Relaxed structures: CuHgInTe3

In CuHgInTe3, every In atom was replaced by Ga or Tl. Each began in the structure of CuHgInTe3, and the atoms and the lattice relaxed within its symmetry.

CuHgInTe3 (Cm), relaxed in vdW-DF-cx (SIESTA):
{"group": "Cm", "cell": {"a": 14.908, "b": 4.522, "c": 6.338, "beta": 115.1}, "sites": [["Cu", "2a", 0.0004, 0, 0.9975], ["Hg", "2a", 0.339, 0, 0.3545], ["In", "2a", 0.1627, 0.5, 0.6871], ["Te", "2a", 0.155, 0, 0.4], ["Te", "2a", 0.3455, 0.5, 0.0889], ["Te", "2a", 0.4994, 0, 0.7993]]}

CuHgGaTe3 (Cm), relaxed in PBEsol (our DFT code):
{"group": "Cm", "cell": {"a": 14.408, "b": 4.348, "c": 6.175, "beta": 115.33}, "sites": [["Cu", "2a", 0.0029, 0, 0.0031], ["Ga", "2a", 0.1629, 0.5, 0.6387], ["Hg", "2a", 0.3363, 0, 0.3194], ["Te", "2a", 0.0071, 0.5, 0.217], ["Te", "2a", 0.1533, 0, 0.8873], ["Te", "2a", 0.3397, 0.5, 0.6115]]}

CuHgGaTe3 (Cm), relaxed in vdW-DF-cx (SIESTA):
{"group": "Cm", "cell": {"a": 14.583, "b": 4.417, "c": 6.243, "beta": 115.31}, "sites": [["Cu", "2a", 0.003, 0, 0.006], ["Ga", "2a", 0.1633, 0.5, 0.6385], ["Hg", "2a", 0.3355, 0, 0.3189], ["Te", "2a", 0.0066, 0.5, 0.2185], ["Te", "2a", 0.154, 0, 0.887], ["Te", "2a", 0.3397, 0.5, 0.6081]]}

CuHgTlTe3 (Cm), relaxed in vdW-DF-cx (SIESTA):
{"group": "Cm", "cell": {"a": 15.045, "b": 4.563, "c": 6.375, "beta": 115.04}, "sites": [["Cu", "2a", 0.4997, 0.5, 0.9964], ["Hg", "2a", 0.3392, 0, 0.3551], ["Te", "2a", 0.1552, 0, 0.3883], ["Te", "2a", 0.3495, 0.5, 0.0983], ["Te", "2a", 0.4959, 0, 0.8018], ["Tl", "2a", 0.1626, 0.5, 0.6874]]}

CuHgTlTe3 (Cm), held on the lattice of CuHgInTe3, relaxed in vdW-DF-cx (SIESTA):
{"group": "Cm", "cell": {"a": 14.906, "b": 4.522, "c": 6.337, "beta": 115.1}, "sites": [["Cu", "2a", 0.0001, 0, 0.9952], ["Hg", "2a", 0.3387, 0, 0.3539], ["Te", "2a", 0.1552, 0, 0.3892], ["Te", "2a", 0.3499, 0.5, 0.0986], ["Te", "2a", 0.4955, 0, 0.8015], ["Tl", "2a", 0.1628, 0.5, 0.6888]]}
